Relaxed crystal structures

LiBe2P2N5 (Cmc21), relaxed in r2SCAN:
{"group": "Cmc2_1", "cell": {"a": 14.042, "b": 5.1, "c": 4.624}, "sites": [["Li", "4a", 0, 0.3388, 0.99], ["Be", "8b", 0.2026, 0.3365, 0.0075], ["P", "8b", 0.3956, 0.3368, -0.0001], ["N", "4a", 0, 0.2878, 0.4178], ["N", "8b", 0.1924, 0.3366, 0.386], ["N", "8b", 0.3879, 0.3651, 0.3576]]}

MgP2N4 (Pc), relaxed in r2SCAN:
{"group": "Pn", "cell": {"a": 4.791, "b": 4.868, "c": 6.518, "beta": 90.29}, "sites": [["Mg", "2a", 0.985, 0.8054, 0.624], ["P", "2a", 0.9994, 0.809, 0.1253], ["P", "2a", 0.9981, 0.3103, 0.3758], ["N", "2a", 0.3348, 0.7913, 0.0796], ["N", "2a", 0.3316, 0.2729, 0.4171], ["N", "2a", 0.4168, 0.8687, 0.6725], ["N", "2a", 0.4218, 0.3693, 0.831]]}

SrP2N4 (P6322), relaxed in r2SCAN:
{"group": "P6_322", "cell": {"a": 4.887, "c": 8.398}, "sites": [["Sr", "2b", 0, 0, 0.25], ["P", "4f", "1/3", "2/3", 0.0581], ["N", "2c", "1/3", "2/3", 0.25], ["N", "6g", 0.3682, 0, 0]]}
